Relaxed surfaces of ZnMg3Te4 (Pmn21)

Miller indices refer to the conventional cell with roughly a = 9.0 Å, b = 7.8 Å, c = 7.3 Å. A slab's termination, or an adsorbate's site, needn't be the most stable one. Unless it was free, the lattice is the bulk crystal's, which may come from another functional.

A (100) slab (24 Mg, 32 Te and 8 Zn atoms), relaxed in r2SCAN+rVV10:
64
Lattice="7.3466 0 0 0 15.5501 0 0 0 32.4396" pbc="T T F"
Te 4.469 13.14 7.064
Te 0.802 10.19 7.173
Mg 3.353 10.805 7.83
Mg 6.987 12.548 7.829
Te 4.67 1.511 9.229
Te 0.804 6.434 9.217
Zn 0.158 8.963 9.402
Mg 3.811 14.44 9.413
Te 4.753 9.095 9.491
Te 0.946 14.36 9.492
Mg 3.33 6.814 10.044
Zn 6.992 0.993 10.071
Mg 3.743 2.495 11.617
Mg 0.04 5.26 11.577
Te 0.957 10.289 11.622
Te 0.927 2.572 11.688
Mg 3.761 10.389 11.772
Mg 0.091 12.941 11.763
Te 4.63 13.044 11.758
Te 4.592 5.175 11.855
Te 4.63 1.198 13.937
Te 1.065 6.417 13.922
Mg 0.077 9.015 13.949
Mg 0.078 1.276 14.022
Zn 3.715 6.447 14.014
Te 4.625 8.946 13.992
Te 1.1 14.232 13.997
Zn 3.755 14.251 13.951
Te 4.632 12.985 16.11
Mg 3.747 2.578 16.187
Mg 0.062 5.206 16.211
Te 4.616 5.227 16.177
Mg 3.735 10.344 16.229
Te 0.959 2.566 16.329
Te 0.943 10.323 16.262
Mg 0.074 12.972 16.253
Te 4.773 1.318 18.442
Te 0.951 6.605 18.448
Zn 0.042 9.104 18.426
Mg 3.752 14.274 18.417
Zn 0.082 1.299 18.488
Mg 3.75 6.535 18.491
Te 4.738 9.133 18.518
Te 0.956 14.353 18.503
Te 0.918 10.375 20.584
Te 0.957 2.507 20.682
Mg 3.764 2.61 20.676
Mg 0.088 5.161 20.667
Te 4.63 5.262 20.818
Te 4.6 12.979 20.751
Mg 0.07 13.055 20.822
Mg 3.713 10.291 20.862
Mg 7.004 8.736 22.395
Zn 3.319 14.557 22.368
Te 4.619 1.191 22.948
Te 1.079 6.456 22.948
Mg 0.138 1.11 23.027
Zn 3.831 6.587 23.037
Te 4.477 9.117 23.223
Te 0.997 14.039 23.211
Mg 3.314 3.003 24.61
Mg 7.026 4.745 24.61
Te 4.475 5.36 25.267
Te 0.796 2.41 25.376
